Relaxed surfaces of Ti6SiN4 (Cmcm)

Miller indices refer to the conventional cell with roughly a = 3.1 Å, b = 10.2 Å, c = 15.8 Å. A slab's termination, or an adsorbate's site, needn't be the most stable one. Unless it was free, the lattice is the bulk crystal's, which may come from another functional.

A (130) slab (40 N, 10 Si and 60 Ti atoms), relaxed in r2SCAN with the first 40 atoms held:
110
Lattice="6.8378 0 0 0 15.7208 0 0 0 25.8829" pbc="T T F"
N 0.601 0.605 10.952
N 0.601 7.256 10.952
Ti 5.37 1.286 11.145
Ti 5.37 6.575 11.145
N 3.334 1.905 11.368
N 3.334 5.955 11.368
Ti 1.329 2.356 11.62
Ti 1.329 5.504 11.62
Ti 3.718 3.93 11.72
Si 6.19 3.93 11.898
Si 3.904 11.791 11.892
Ti 6.377 11.791 12.069
Ti 1.928 10.217 12.169
Ti 1.928 13.365 12.169
N 6.761 9.766 12.421
N 6.761 13.816 12.421
Ti 4.725 9.146 12.645
Ti 4.725 14.435 12.645
N 2.656 8.465 12.838
N 2.656 15.116 12.838
Ti 0.587 0 13.03
Ti 0.587 7.86 13.03
N 5.355 0.605 13.222
N 5.355 7.256 13.222
Ti 3.286 1.286 13.416
Ti 3.286 6.575 13.416
N 1.25 1.905 13.639
N 1.25 5.955 13.639
Ti 6.083 2.356 13.891
Ti 6.083 5.504 13.891
Ti 1.634 3.93 13.991
Si 4.106 3.93 14.168
Si 1.821 11.791 14.163
Ti 4.293 11.791 14.34
Ti 6.682 10.217 14.44
Ti 6.682 13.365 14.44
N 4.677 9.766 14.692
N 4.677 13.816 14.692
Ti 2.641 9.146 14.915
Ti 2.641 14.435 14.915
Si 1.207 11.791 7.106
Si 2.757 3.93 7.451
Ti 3.65 11.791 7.592
Ti 6.059 10.205 7.712
Ti 6.059 13.376 7.712
N 4.072 9.787 7.852
N 4.072 13.794 7.852
Ti 2.072 9.179 8.245
Ti 2.072 14.402 8.245
N 6.816 8.487 8.283
N 6.816 15.094 8.283
Ti 4.762 7.908 8.643
Ti 4.762 15.674 8.643
N 2.684 0.539 8.723
N 2.684 7.322 8.723
Ti 0.569 1.172 9.001
N 5.408 1.91 9.049
N 5.408 5.95 9.049
Ti 0.569 6.689 9.001
Ti 3.417 2.31 9.278
Ti 3.417 5.551 9.278
Si 1.409 3.93 9.418
Ti 5.778 3.93 9.378
Si 5.999 11.791 9.623
Ti 1.632 11.791 9.748
Ti 4.024 10.246 9.951
Ti 4.024 13.336 9.951
N 2.015 9.767 10.162
N 2.015 13.814 10.162
Ti 6.79 9.226 10.391
Ti 6.79 14.355 10.391
N 4.738 8.464 10.592
N 4.738 15.117 10.592
Ti 2.667 7.862 10.797
Ti 2.667 15.719 10.797
N 0.589 8.455 15.109
N 0.589 15.126 15.109
Ti 5.345 7.868 15.254
Ti 5.345 15.713 15.254
N 3.275 0.6 15.456
N 3.275 7.261 15.456
Ti 1.236 1.335 15.679
Ti 1.236 6.525 15.679
N 6.022 1.898 15.893
N 6.022 5.962 15.893
Ti 4.011 2.364 16.116
Ti 4.011 5.497 16.116
Ti 6.401 3.93 16.421
Si 2.043 3.93 16.482
Ti 4.577 10.201 16.696
Ti 2.169 11.791 16.65
Ti 4.577 13.38 16.696
Si 6.541 11.791 16.795
N 2.606 9.817 17.036
N 2.606 13.765 17.036
Ti 0.625 9.06 17.051
Ti 0.625 14.521 17.051
N 5.346 8.488 17.345
N 5.346 15.093 17.345
Ti 3.246 0.015 17.41
Ti 3.246 7.846 17.41
N 1.195 0.61 17.804
Ti 5.949 1.205 17.767
Ti 5.949 6.655 17.767
N 1.195 7.25 17.804
N 3.98 1.881 18.215
N 3.98 5.979 18.215
Ti 2.029 2.322 18.351
Ti 4.404 3.93 18.377
Ti 2.029 5.538 18.351
